Relaxed point defects in ZrSnO3 (R-3)

Each is one defect in a periodic cell, named by the atoms that it adds and removes. Nearby atoms may have rearranged, and its site needn't be the most stable one. Unless it was free, the lattice is the bulk crystal's, which may come from another functional.

As in place of one Zr atom (AsO36Sn12Zr11, charge +1), loosely relaxed in r2SCAN+rVV10:
60
Lattice="-2.7123 -7.8297 6.7608 -8.1369 1.5659 6.7608 -8.1369 -1.5659 -6.7608" pbc="T T T"
O -9.695 -1.546 -4.417
As -8.137 -1.569 -3.385
O -6.581 -1.542 -2.359
O -8.892 -2.928 -2.349
O -11.75 -1.515 -2.284
Sn -10.797 -3.08 -1.214
Sn -5.494 -3.114 -1.211
Sn -10.877 -6.325 1.194
Sn -8.146 -1.555 1.175
Sn -2.644 -1.559 1.203
Sn -13.607 -1.517 1.205
O -7.358 -6.312 2.247
O -10.056 -8.065 2.332
O -12.71 -6.263 2.273
O -9.942 -4.693 2.279
O -4.478 -4.667 2.287
O -15.354 -4.61 2.29
O -12.667 -3.158 2.284
O -7.208 -3.183 2.264
O -1.778 -3.161 2.297
O -10.01 -1.554 2.283
O -4.531 -1.557 2.279
O -15.516 -1.364 2.336
O -12.648 0.028 2.293
O -7.196 0.051 2.281
Zr -8.177 -7.851 3.356
Zr -13.524 -7.848 3.36
Zr -13.557 -4.694 3.398
Zr -8.142 -4.699 3.368
Zr -2.711 -4.691 3.423
Zr -16.274 -3.088 3.365
Zr -10.859 -3.138 3.355
Zr -5.415 -3.13 3.354
Zr -10.859 -0.008 3.42
Zr -5.414 0 3.38
O -11.647 -8.05 4.398
O -6.345 -4.684 4.445
O -6.446 -7.909 4.505
O -14.359 -6.306 4.487
O -9.003 -6.285 4.467
O -3.558 -6.265 4.502
O -11.767 -4.688 4.463
O -17.18 -4.566 4.513
O -14.498 -3.16 4.475
O -9.069 -3.174 4.456
O -3.629 -3.139 4.477
O -11.737 -1.583 4.484
O -6.275 -1.568 4.467
O -9.061 0.044 4.484
Sn -10.823 -6.332 5.543
Sn -16.253 -6.256 5.575
Sn -5.447 -6.276 5.577
Sn -8.127 -1.581 5.57
Sn -13.573 -4.701 7.95
Sn -8.128 -4.686 7.947
O -7.136 -6.333 9.018
O -12.664 -6.287 9.079
O -9.965 -4.675 9.065
Zr -10.85 -6.26 10.132
O -9.037 -6.276 11.214

As in place of one Zr atom (AsO36Sn12Zr11, charge -1), loosely relaxed in r2SCAN+rVV10:
60
Lattice="-2.7123 -7.8297 6.7608 -8.1369 1.5659 6.7608 -8.1369 -1.5659 -6.7608" pbc="T T T"
O -9.758 -1.474 -4.417
As -8.142 -1.541 -3.477
O -11.772 -1.541 -2.276
O -6.01 -1.557 -2.081
O -9.242 -3.399 -2.048
Sn -11.051 -3.249 -1.106
Sn -5.255 -3.196 -1.098
Sn -8.144 -1.574 1.081
Sn -10.939 -6.32 1.2
Sn -13.62 -1.517 1.201
Sn -2.61 -1.536 1.187
O -7.318 -6.326 2.246
O -9.967 -4.717 2.246
O -4.497 -4.711 2.21
O -7.229 -3.216 2.17
O -10.002 -1.564 2.181
O -4.498 -1.571 2.228
O -7.157 0.013 2.187
O -10.005 -8.019 2.337
O -12.755 -6.225 2.287
O -15.38 -4.569 2.318
O -1.778 -3.152 2.266
O -12.691 -3.119 2.289
O -15.532 -1.42 2.334
O -12.637 0.04 2.262
Zr -8.141 -4.752 3.306
Zr -2.7 -4.714 3.313
Zr -5.438 -3.153 3.259
Zr -10.855 -3.129 3.305
Zr -10.836 0.003 3.326
Zr -5.37 0.011 3.313
Zr -13.623 -4.657 3.398
Zr -8.175 -7.917 3.497
Zr -13.478 -7.803 3.535
Zr -16.336 -3.019 3.542
O -6.271 -7.822 4.41
O -3.538 -6.307 4.396
O -6.354 -4.666 4.392
O -3.719 -3.268 4.435
O -9.049 -3.179 4.381
O -6.267 -1.592 4.386
O -9.022 0.028 4.38
O -8.996 -6.264 4.468
O -14.491 -6.225 4.489
O -17.226 -4.711 4.456
O -11.807 -4.554 4.481
O -14.502 -3.115 4.516
O -11.586 -1.563 4.476
O -11.88 -7.547 4.655
Sn -5.373 -6.235 5.508
Sn -8.118 -1.588 5.478
Sn -16.341 -6.3 5.559
Sn -10.831 -6.086 5.65
Sn -13.625 -4.741 7.887
Sn -8.034 -4.647 7.959
O -12.609 -6.335 8.943
O -9.953 -4.696 8.969
O -7.144 -6.29 9.052
Zr -10.812 -6.284 10.016
O -9.066 -6.335 11.175

As in place of one Zr atom (AsO84Sn28Zr27, atomic moments summing to 0.8 μB), relaxed in r2SCAN+rVV10:
140
Lattice="10.8492 9.3957 0 -2.7123 14.0935 0 2.7123 7.8297 13.5217" pbc="T T T"
Sn -0.008 3.102 1.182
Sn 2.715 7.83 1.188
Sn 8.169 7.832 1.183
Sn -0.019 12.55 1.183
Sn 5.437 12.512 1.193
Sn 2.699 17.223 1.194
Sn 8.143 17.242 1.194
O 0.929 4.72 2.276
O 3.638 6.211 2.277
O 0.85 7.839 2.277
O 6.299 7.839 2.28
O 3.652 9.439 2.278
O 9.169 9.406 2.286
O 0.913 10.928 2.277
O 6.393 10.901 2.274
O 3.571 12.538 2.284
O 9.002 12.526 2.274
O 0.925 14.127 2.275
O 6.356 14.117 2.293
O -1.86 15.539 2.283
O 3.625 15.621 2.292
O 9.056 15.613 2.283
O 0.824 17.199 2.275
O 6.293 17.238 2.295
O 3.65 18.826 2.286
O 9.059 18.875 2.277
O 6.349 20.32 2.276
O 8.967 22.027 2.287
Zr 2.712 4.682 3.39
Zr 0.002 6.255 3.358
Zr 5.432 6.269 3.361
Zr -0.012 9.404 3.391
Zr 5.439 9.402 3.392
Zr 8.198 10.926 3.355
Zr 2.705 10.965 3.36
Zr 2.701 14.096 3.407
Zr 8.141 14.081 3.406
Zr -0.06 15.623 3.355
Zr 5.425 15.659 3.364
Zr 5.433 18.8 3.411
Zr 8.135 20.428 3.359
As 8.139 23.489 3.379
O 1.784 6.221 4.473
O 4.57 7.829 4.475
O 1.785 9.439 4.474
O 7.229 9.442 4.482
O 9.993 10.844 4.453
O 4.499 10.932 4.469
O 1.836 12.521 4.478
O 7.321 12.487 4.483
O -1.03 14.113 4.454
O 4.499 14.139 4.485
O 9.938 14.12 4.476
O 1.73 15.604 4.484
O 7.207 15.619 4.484
O -0.863 17.205 4.48
O 4.569 17.22 4.485
O 9.984 17.22 4.468
O 1.792 18.827 4.469
O 7.224 18.888 4.488
O 4.501 20.337 4.48
O 9.908 20.332 4.482
O 7.31 22.022 4.456
Sn 2.711 7.829 5.569
Sn -0.04 12.539 5.565
Sn 5.446 12.523 5.568
Sn 10.86 12.487 5.565
Sn 2.695 17.213 5.568
Sn 8.134 17.247 5.569
Sn 5.452 21.954 5.568
Sn 5.428 9.392 7.939
Sn 2.712 14.091 7.94
Sn 8.137 14.093 7.94
Sn -0.002 18.788 7.94
Sn 5.425 18.789 7.94
Sn 10.85 18.794 7.94
Sn 8.139 23.489 7.938
O 3.573 9.404 9.037
O 0.934 10.998 9.039
O 6.357 10.996 9.039
O 3.635 12.483 9.039
O 9.057 12.484 9.04
O 0.859 14.101 9.042
O 6.284 14.101 9.042
O 11.707 14.102 9.039
O 3.645 15.694 9.041
O 9.069 15.696 9.04
O 0.92 17.181 9.038
O 6.346 17.181 9.04
O 11.769 17.183 9.035
O 3.57 18.797 9.041
O 8.997 18.798 9.04
O 0.933 20.39 9.037
O 6.358 20.391 9.041
O 3.634 21.877 9.038
O 9.06 21.877 9.041
O 6.281 23.496 9.04
O 9.071 25.094 9.041
Zr 2.712 7.83 10.116
Zr 5.426 12.527 10.122
Zr 2.711 17.224 10.121
Zr 8.136 17.226 10.123
Zr 5.425 21.923 10.121
Zr 10.849 21.923 10.123
Zr 8.136 26.622 10.121
Zr 2.714 10.962 10.16
Zr 5.424 15.659 10.162
Zr 10.849 15.661 10.16
Zr 2.713 20.356 10.161
Zr 8.138 20.356 10.162
Zr 5.425 25.055 10.161
Zr 10.849 25.056 10.163
O 1.856 9.387 11.238
O 4.504 11.005 11.244
O 1.781 12.491 11.244
O 7.205 12.492 11.243
O 4.566 14.086 11.242
O 9.991 14.088 11.243
O 1.791 15.704 11.244
O 7.216 15.704 11.245
O 12.64 15.706 11.24
O 4.49 17.19 11.243
O 9.917 17.192 11.243
O 1.851 18.784 11.242
O 7.277 18.784 11.243
O 4.502 20.402 11.244
O 9.93 20.4 11.244
O 1.778 21.887 11.239
O 7.204 21.887 11.243
O 4.564 23.481 11.241
O 9.99 23.482 11.244
O 7.216 25.099 11.243
O 9.916 26.588 11.243
Sn 2.712 14.096 12.343
Sn 8.136 14.094 12.343
Sn 5.423 18.793 12.343
Sn 10.854 18.791 12.342
Sn 2.71 23.487 12.341
Sn 8.135 23.489 12.342
Sn 10.845 28.194 12.342

As in place of one Zr atom (AsO36Sn12Zr11, charge +1), relaxed in HSE06:
60
Lattice="-2.7123 -7.8297 6.7608 -8.1369 1.5659 6.7608 -8.1369 -1.5659 -6.7608" pbc="T T T"
O -9.688 -1.54 -4.408
As -8.137 -1.566 -3.389
O -8.882 -2.922 -2.363
O -6.59 -1.538 -2.37
O -11.751 -1.512 -2.295
Sn -10.801 -3.081 -1.235
Sn -5.489 -3.117 -1.227
Sn -10.878 -6.318 1.212
Sn -8.15 -1.556 1.197
Sn -2.647 -1.561 1.221
Sn -13.604 -1.515 1.229
O -10.053 -8.071 2.343
O -12.712 -6.263 2.282
O -7.364 -6.312 2.259
O -9.939 -4.681 2.283
O -4.473 -4.661 2.295
O -15.345 -4.599 2.3
O -12.66 -3.165 2.29
O -7.205 -3.192 2.269
O -1.774 -3.164 2.305
O -10.02 -1.555 2.291
O -4.541 -1.558 2.283
O -12.648 0.032 2.304
O -7.194 0.058 2.285
O -15.525 -1.362 2.351
Zr -8.18 -7.852 3.359
Zr -13.522 -7.849 3.357
Zr -13.554 -4.693 3.399
Zr -8.145 -4.699 3.363
Zr -2.711 -4.693 3.425
Zr -16.274 -3.088 3.371
Zr -10.859 -3.138 3.358
Zr -5.415 -3.13 3.352
Zr -10.859 -0.01 3.423
Zr -5.415 -0.001 3.372
O -11.651 -8.058 4.384
O -6.353 -4.677 4.437
O -9.072 -3.181 4.448
O -6.451 -7.917 4.495
O -14.352 -6.306 4.476
O -9.002 -6.285 4.46
O -3.553 -6.266 4.492
O -11.772 -4.677 4.461
O -17.186 -4.56 4.506
O -14.5 -3.162 4.471
O -3.635 -3.149 4.471
O -11.725 -1.583 4.483
O -6.268 -1.567 4.454
O -9.064 0.051 4.479
Sn -10.826 -6.33 5.522
Sn -5.451 -6.277 5.55
Sn -8.126 -1.582 5.545
Sn -16.253 -6.259 5.552
Sn -13.569 -4.704 7.975
Sn -8.127 -4.68 7.975
O -7.131 -6.342 9.023
O -12.658 -6.297 9.085
O -9.971 -4.675 9.074
Zr -10.847 -6.261 10.134
O -9.039 -6.287 11.208

As in place of one Zr atom (AsO36Sn12Zr11, atomic moments summing to 0.8 μB), relaxed in HSE06:
60
Lattice="-2.7123 -7.8297 6.7608 -8.1369 1.5659 6.7608 -8.1369 -1.5659 -6.7608" pbc="T T T"
O -9.75 -1.516 -4.427
As -8.14 -1.547 -3.443
O -9.049 -3.115 -2.254
O -6.372 -1.553 -2.276
O -11.762 -1.519 -2.295
Sn -10.88 -3.15 -1.202
Sn -5.422 -3.118 -1.192
Sn -10.906 -6.291 1.215
Sn -8.153 -1.57 1.166
Sn -2.649 -1.56 1.209
Sn -13.594 -1.528 1.221
O -7.218 -3.204 2.241
O -7.182 0.037 2.25
O -10.024 -8.02 2.328
O -7.342 -6.308 2.266
O -12.739 -6.239 2.284
O -9.947 -4.685 2.279
O -4.49 -4.677 2.259
O -15.36 -4.596 2.316
O -12.667 -3.152 2.296
O -1.778 -3.175 2.278
O -10.016 -1.564 2.259
O -4.536 -1.564 2.261
O -15.512 -1.407 2.334
O -12.637 0.042 2.282
Zr -8.144 -4.721 3.35
Zr -5.426 -3.139 3.322
Zr -5.398 0.007 3.346
Zr -8.18 -7.876 3.413
Zr -13.504 -7.829 3.427
Zr -13.592 -4.675 3.399
Zr -2.712 -4.706 3.367
Zr -16.307 -3.054 3.441
Zr -10.861 -3.135 3.358
Zr -10.85 -0.006 3.379
O -3.553 -6.284 4.445
O -6.355 -4.668 4.425
O -9.067 -3.182 4.432
O -3.667 -3.199 4.445
O -6.266 -1.576 4.426
O -9.052 0.043 4.436
O -6.382 -7.884 4.464
O -11.733 -7.847 4.474
O -14.405 -6.273 4.486
O -8.996 -6.279 4.465
O -17.211 -4.626 4.481
O -11.792 -4.633 4.469
O -14.51 -3.142 4.487
O -11.682 -1.568 4.476
Sn -16.294 -6.275 5.543
Sn -5.42 -6.264 5.527
Sn -8.12 -1.579 5.515
Sn -10.842 -6.252 5.561
Sn -13.6 -4.717 7.947
Sn -8.09 -4.664 7.977
O -12.641 -6.316 9.027
O -7.148 -6.316 9.042
O -9.974 -4.69 9.029
Zr -10.839 -6.273 10.085
O -9.061 -6.31 11.193

As in place of one Zr atom (AsO36Sn12Zr11, charge -1), loosely relaxed in HSE06:
60
Lattice="-2.7123 -7.8297 6.7608 -8.1369 1.5659 6.7608 -8.1369 -1.5659 -6.7608" pbc="T T T"
O -9.762 -1.466 -4.412
As -8.146 -1.543 -3.476
O -11.772 -1.536 -2.288
O -5.996 -1.541 -2.069
O -9.24 -3.418 -2.042
Sn -11.048 -3.253 -1.127
Sn -5.248 -3.185 -1.117
Sn -8.137 -1.572 1.098
Sn -10.942 -6.318 1.223
Sn -13.623 -1.516 1.217
Sn -2.612 -1.542 1.205
O -4.491 -4.703 2.208
O -7.223 -3.225 2.176
O -10.007 -1.564 2.186
O -4.503 -1.574 2.234
O -7.148 0.023 2.189
O -9.995 -8.02 2.349
O -7.317 -6.323 2.258
O -12.758 -6.217 2.304
O -9.964 -4.711 2.252
O -15.371 -4.565 2.333
O -1.78 -3.16 2.279
O -12.687 -3.122 2.294
O -15.544 -1.426 2.346
O -12.636 0.042 2.274
Zr -8.143 -4.755 3.304
Zr -2.707 -4.717 3.312
Zr -5.437 -3.157 3.256
Zr -10.851 -3.128 3.302
Zr -10.83 0.003 3.319
Zr -5.366 0.009 3.308
Zr -13.622 -4.649 3.406
Zr -8.167 -7.911 3.507
Zr -13.486 -7.796 3.536
Zr -16.341 -3.032 3.551
O -6.268 -7.829 4.401
O -3.534 -6.31 4.385
O -17.231 -4.718 4.444
O -6.359 -4.662 4.381
O -3.727 -3.278 4.43
O -9.05 -3.185 4.37
O -6.256 -1.593 4.373
O -9.021 0.029 4.364
O -8.995 -6.265 4.458
O -14.49 -6.223 4.483
O -11.81 -4.539 4.478
O -14.508 -3.112 4.512
O -11.577 -1.562 4.458
O -11.906 -7.539 4.665
Sn -16.344 -6.308 5.538
Sn -5.371 -6.234 5.483
Sn -8.112 -1.587 5.454
Sn -10.841 -6.089 5.635
Sn -13.624 -4.74 7.904
Sn -8.034 -4.639 7.979
O -12.604 -6.341 8.941
O -9.96 -4.694 8.974
O -7.147 -6.29 9.061
Zr -10.814 -6.285 10.01
O -9.074 -6.346 11.164

Bi in place of one Sn atom (BiO36Sn11Zr12, charge -1, atomic moments summing to 1.4 μB), loosely relaxed in r2SCAN+rVV10:
60
Lattice="-2.7123 -7.8297 6.7608 -8.1369 1.5659 6.7608 -8.1369 -1.5659 -6.7608" pbc="T T T"
O -9.913 -1.504 -4.447
Zr -8.129 -1.557 -3.373
O -11.787 -1.52 -2.252
O -6.349 -1.531 -2.251
O -9.005 -3.102 -2.236
Sn -10.91 -3.129 -1.154
Sn -5.387 -3.126 -1.109
Bi -7.992 -2.105 0.561
Sn -10.887 -6.249 1.237
Sn -13.567 -1.604 1.208
Sn -2.678 -1.556 1.193
O -7.177 -3.288 2.222
O -10.26 -1.595 2.193
O -7.051 0.268 2.157
O -9.941 -7.845 2.328
O -7.313 -6.26 2.297
O -9.938 -4.686 2.33
O -4.484 -4.647 2.278
O -12.707 -3.206 2.34
O -1.781 -3.144 2.325
O -15.428 -1.567 2.304
O -4.53 -1.558 2.266
O -12.699 0.049 2.274
O -12.698 -6.248 2.384
O -15.342 -4.657 2.368
Zr -5.424 -3.116 3.348
Zr -10.841 -0.016 3.282
Zr -5.447 0.034 3.309
Zr -8.121 -7.83 3.416
Zr -8.156 -4.7 3.43
Zr -2.718 -4.698 3.42
Zr -16.279 -3.123 3.429
Zr -10.873 -3.097 3.362
Zr -13.559 -7.835 3.46
Zr -13.563 -4.7 3.519
O -9.029 0.03 4.339
O -9.054 -3.116 4.445
O -6.32 -1.546 4.399
O -6.343 -7.861 4.466
O -8.979 -6.263 4.542
O -3.558 -6.272 4.458
O -17.216 -4.642 4.532
O -6.343 -4.638 4.481
O -3.675 -3.17 4.488
O -11.67 -1.528 4.491
O -11.761 -7.902 4.573
O -14.435 -6.285 4.58
O -11.78 -4.64 4.567
O -14.509 -3.145 4.557
Sn -8.142 -1.504 5.519
Sn -16.341 -6.306 5.616
Sn -10.836 -6.254 5.642
Sn -5.393 -6.279 5.551
Sn -13.615 -4.636 7.932
Sn -8.086 -4.656 7.964
O -12.673 -6.248 8.974
O -9.965 -4.61 9.01
O -7.145 -6.252 9.059
Zr -10.836 -6.267 9.981
O -9.09 -6.286 11.218

Bi in place of one Sn atom (BiO36Sn11Zr12, charge -3), loosely relaxed in r2SCAN+rVV10:
60
Lattice="-2.7123 -7.8297 6.7608 -8.1369 1.5659 6.7608 -8.1369 -1.5659 -6.7608" pbc="T T T"
O -9.819 -1.538 -4.476
Zr -8.132 -1.599 -3.202
O -11.724 -1.549 -2.4
O -9.004 -3.183 -2.161
O -6.385 -1.54 -2.052
Sn -5.413 -3.224 -1.036
Sn -10.883 -3.074 -0.992
Bi -10.062 -0.49 0.21
Sn -10.776 -6.343 1.206
Sn -2.524 -1.621 1.19
Sn -13.474 -1.428 1.228
O -6.987 -3.63 2.027
O -4.427 -1.62 2.149
O -7.029 0.284 2.139
O -12.658 -6.236 2.243
O -4.355 -4.83 2.208
O -7.304 -6.443 2.322
O -9.948 -4.69 2.276
O -15.327 -4.638 2.301
O -1.735 -3.209 2.345
O -12.64 -3.134 2.28
O -10.313 -1.424 2.32
O -15.431 -1.549 2.438
O -9.909 -7.903 2.457
O -12.67 0.012 2.57
Zr -5.362 -3.24 3.132
Zr -5.393 -0.06 3.204
Zr -13.55 -7.842 3.293
Zr -8.073 -4.713 3.25
Zr -10.817 -3.093 3.329
Zr -13.525 -4.69 3.371
Zr -2.688 -4.757 3.505
Zr -16.26 -3.147 3.472
Zr -8.159 -7.83 3.609
Zr -10.855 0.017 3.675
O -6.275 -1.645 4.221
O -8.968 -3.12 4.312
O -14.402 -6.287 4.413
O -6.326 -4.676 4.424
O -3.758 -3.376 4.418
O -11.822 -7.792 4.514
O -11.78 -4.597 4.482
O -14.448 -3.203 4.542
O -8.94 -0.034 4.495
O -3.48 -6.338 4.573
O -8.962 -6.206 4.558
O -17.129 -4.719 4.55
O -6.366 -7.83 4.725
O -11.634 -1.64 4.678
Sn -7.964 -1.654 5.479
Sn -16.19 -6.421 5.603
Sn -5.345 -6.121 5.622
Sn -10.812 -6.113 5.681
Sn -8.139 -4.66 7.933
Sn -13.602 -4.838 7.964
O -7.135 -6.294 8.923
O -9.915 -4.703 9.067
O -12.688 -6.29 9.258
Zr -10.762 -6.334 10.064
O -8.97 -6.401 11.224

Bi in place of one Sn atom (BiO36Sn11Zr12, charge -2, atomic moments summing to 0.7 μB), loosely relaxed in r2SCAN+rVV10:
60
Lattice="-2.7123 -7.8297 6.7608 -8.1369 1.5659 6.7608 -8.1369 -1.5659 -6.7608" pbc="T T T"
O -9.944 -1.541 -4.349
Zr -8.163 -1.569 -3.239
O -9.008 -3.145 -2.165
O -6.332 -1.57 -2.19
O -11.774 -1.485 -2.108
Sn -5.155 -3.315 -1.145
Sn -10.858 -3.17 -1.059
Bi -6.775 -0.847 0.219
Sn -10.934 -6.405 1.186
Sn -13.701 -1.564 1.163
Sn -2.741 -1.559 1.295
O -10.406 -1.558 1.941
O -7.33 -6.355 2.219
O -9.972 -4.767 2.162
O -7 -3.482 2.169
O -12.794 -3.19 2.184
O -12.775 0.019 2.239
O -6.99 0.264 2.244
O -9.976 -7.939 2.322
O -12.78 -6.294 2.284
O -15.428 -4.667 2.314
O -4.439 -4.681 2.333
O -15.495 -1.555 2.347
O -1.837 -3.161 2.4
O -4.492 -1.555 2.483
Zr -10.879 -3.115 3.1
Zr -10.858 -0.048 3.112
Zr -8.154 -4.71 3.228
Zr -8.152 -7.84 3.392
Zr -13.584 -4.691 3.405
Zr -5.477 -3.171 3.393
Zr -16.299 -3.145 3.432
Zr -13.574 -7.815 3.485
Zr -2.745 -4.701 3.534
Zr -5.426 0.008 3.549
O -9.085 -3.126 4.215
O -11.822 -4.535 4.345
O -9.074 -0.036 4.258
O -6.35 -7.912 4.388
O -11.586 -1.563 4.372
O -11.77 -7.789 4.512
O -8.994 -6.272 4.459
O -3.603 -6.326 4.509
O -6.411 -4.718 4.487
O -14.522 -3.192 4.507
O -6.391 -1.599 4.472
O -14.443 -6.244 4.561
O -17.209 -4.648 4.597
O -3.688 -3.225 4.62
Sn -8.307 -1.607 5.445
Sn -5.502 -6.349 5.548
Sn -16.295 -6.269 5.658
Sn -10.784 -6.168 5.67
Sn -13.572 -4.601 7.911
Sn -8.152 -4.74 8.007
O -12.621 -6.241 8.936
O -9.968 -4.634 9.112
O -7.202 -6.302 9.163
Zr -10.856 -6.27 10.059
O -9.133 -6.299 11.34

Bi in place of one Sn atom (BiO36Sn11Zr12, atomic moments summing to 0.7 μB), loosely relaxed in r2SCAN+rVV10:
60
Lattice="-2.7123 -7.8297 6.7608 -8.1369 1.5659 6.7608 -8.1369 -1.5659 -6.7608" pbc="T T T"
O -9.93 -1.538 -4.419
Zr -8.127 -1.566 -3.355
O -6.331 -1.503 -2.287
O -8.954 -3.119 -2.182
O -11.777 -1.541 -2.217
Sn -5.35 -3.105 -1.177
Sn -10.847 -3.161 -1.128
Bi -7.719 -1.523 0.865
Sn -10.928 -6.291 1.175
Sn -13.603 -1.608 1.172
Sn -2.705 -1.556 1.212
O -7.143 -3.195 2.149
O -7.294 -6.254 2.198
O -9.951 -4.686 2.222
O -10.245 -1.574 2.153
O -12.703 0.038 2.228
O -7.118 0.079 2.198
O -9.967 -7.868 2.282
O -12.731 -6.272 2.343
O -4.467 -4.655 2.275
O -12.719 -3.221 2.285
O -1.787 -3.15 2.338
O -15.441 -1.576 2.303
O -4.556 -1.552 2.304
O -15.355 -4.676 2.367
Zr -8.134 -7.816 3.325
Zr -8.158 -4.684 3.289
Zr -10.874 -3.108 3.269
Zr -10.866 -0.024 3.263
Zr -13.551 -7.833 3.442
Zr -2.698 -4.711 3.404
Zr -16.273 -3.131 3.431
Zr -5.403 -3.144 3.377
Zr -13.566 -4.705 3.488
Zr -5.403 0.001 3.45
O -9.058 -3.136 4.349
O -6.366 -7.858 4.412
O -3.579 -6.302 4.447
O -8.981 -6.23 4.425
O -6.378 -4.663 4.417
O -9.059 0.001 4.351
O -11.759 -7.884 4.546
O -17.214 -4.657 4.533
O -11.753 -4.658 4.502
O -14.491 -3.154 4.534
O -3.655 -3.189 4.499
O -11.692 -1.559 4.455
O -6.318 -1.59 4.45
O -14.426 -6.288 4.567
Sn -5.46 -6.289 5.527
Sn -8.194 -1.577 5.51
Sn -16.317 -6.294 5.622
Sn -10.799 -6.227 5.56
Sn -13.551 -4.655 7.895
Sn -8.084 -4.694 7.976
O -12.638 -6.286 8.968
O -9.967 -4.679 9.032
O -7.193 -6.302 9.106
Zr -10.869 -6.269 10.065
O -9.11 -6.317 11.24

Bi in place of one Sn atom (BiO36Sn11Zr12, charge +1), relaxed in HSE06:
60
Lattice="-2.7123 -7.8297 6.7608 -8.1369 1.5659 6.7608 -8.1369 -1.5659 -6.7608" pbc="T T T"
O -9.92 -1.529 -4.462
Zr -8.139 -1.565 -3.375
O -8.964 -3.13 -2.252
O -11.78 -1.529 -2.286
O -6.364 -1.497 -2.266
Sn -10.846 -3.141 -1.207
Sn -5.416 -3.135 -1.217
Sn -10.854 -6.254 1.191
Sn -13.566 -1.568 1.199
Bi -8.144 -1.559 1.206
Sn -2.718 -1.557 1.195
O -7.222 -3.166 2.237
O -9.995 -1.552 2.237
O -7.213 0.031 2.246
O -9.931 -7.87 2.288
O -12.707 -6.261 2.293
O -7.293 -6.249 2.29
O -15.341 -4.654 2.297
O -4.493 -4.65 2.295
O -9.907 -4.64 2.281
O -12.631 -3.183 2.291
O -1.788 -3.165 2.298
O -15.421 -1.556 2.292
O -4.595 -1.555 2.275
O -12.63 0.035 2.306
Zr -13.558 -7.826 3.365
Zr -8.148 -7.831 3.351
Zr -13.574 -4.703 3.391
Zr -8.151 -4.711 3.415
Zr -2.702 -4.692 3.381
Zr -16.272 -3.126 3.375
Zr -10.863 -3.149 3.374
Zr -5.406 -3.126 3.374
Zr -10.863 0.025 3.424
Zr -5.407 0.002 3.417
O -9.065 -3.149 4.444
O -11.792 -7.888 4.497
O -6.362 -7.861 4.469
O -14.408 -6.271 4.48
O -8.995 -6.259 4.475
O -3.568 -6.267 4.472
O -11.763 -4.654 4.474
O -17.203 -4.645 4.475
O -6.36 -4.628 4.466
O -14.486 -3.17 4.471
O -3.651 -3.159 4.469
O -11.689 -1.574 4.477
O -6.295 -1.573 4.454
O -9.057 0.035 4.456
Sn -16.274 -6.263 5.563
Sn -10.859 -6.263 5.553
Sn -5.433 -6.246 5.567
Sn -8.136 -1.569 5.573
Sn -13.565 -4.695 7.962
Sn -8.137 -4.696 7.964
O -12.636 -6.325 9.047
O -10.007 -4.694 9.046
O -7.216 -6.315 9.058
Zr -10.865 -6.242 10.148
O -9.085 -6.315 11.224

Bi in place of one Sn atom (BiO36Sn11Zr12, atomic moments summing to 0.7 μB), relaxed in HSE06:
60
Lattice="-2.7123 -7.8297 6.7608 -8.1369 1.5659 6.7608 -8.1369 -1.5659 -6.7608" pbc="T T T"
O -9.922 -1.532 -4.414
Zr -8.126 -1.566 -3.352
O -6.338 -1.492 -2.284
O -8.948 -3.122 -2.193
O -11.776 -1.535 -2.222
Sn -5.362 -3.108 -1.198
Sn -10.842 -3.164 -1.145
Bi -7.682 -1.524 0.895
Sn -10.92 -6.288 1.194
Sn -13.6 -1.601 1.193
Sn -2.698 -1.558 1.232
O -7.297 -6.251 2.209
O -9.946 -4.676 2.229
O -7.131 -3.199 2.155
O -10.279 -1.571 2.157
O -12.703 0.049 2.241
O -7.11 0.083 2.205
O -9.963 -7.875 2.288
O -12.734 -6.273 2.345
O -4.462 -4.65 2.282
O -12.719 -3.226 2.292
O -1.781 -3.16 2.343
O -15.445 -1.574 2.313
O -4.556 -1.55 2.313
O -15.354 -4.672 2.37
Zr -8.137 -7.812 3.328
Zr -8.157 -4.681 3.288
Zr -10.878 -3.104 3.264
Zr -10.874 -0.029 3.265
Zr -13.548 -7.833 3.441
Zr -2.699 -4.712 3.405
Zr -16.27 -3.131 3.431
Zr -5.397 -3.143 3.378
Zr -13.57 -4.709 3.48
Zr -5.398 0.002 3.452
O -9.064 -3.136 4.336
O -9.066 0.001 4.34
O -6.374 -7.862 4.408
O -3.573 -6.303 4.44
O -8.978 -6.224 4.419
O -6.382 -4.651 4.408
O -6.31 -1.588 4.44
O -11.761 -7.884 4.534
O -17.216 -4.653 4.524
O -11.76 -4.656 4.494
O -14.493 -3.166 4.527
O -3.656 -3.195 4.493
O -11.699 -1.564 4.458
O -14.421 -6.29 4.554
Sn -5.463 -6.286 5.504
Sn -10.801 -6.226 5.542
Sn -8.192 -1.576 5.494
Sn -16.318 -6.3 5.596
Sn -13.55 -4.656 7.913
Sn -8.092 -4.697 7.997
O -12.638 -6.293 8.978
O -9.978 -4.683 9.042
O -7.188 -6.31 9.111
Zr -10.871 -6.271 10.069
O -9.115 -6.328 11.231
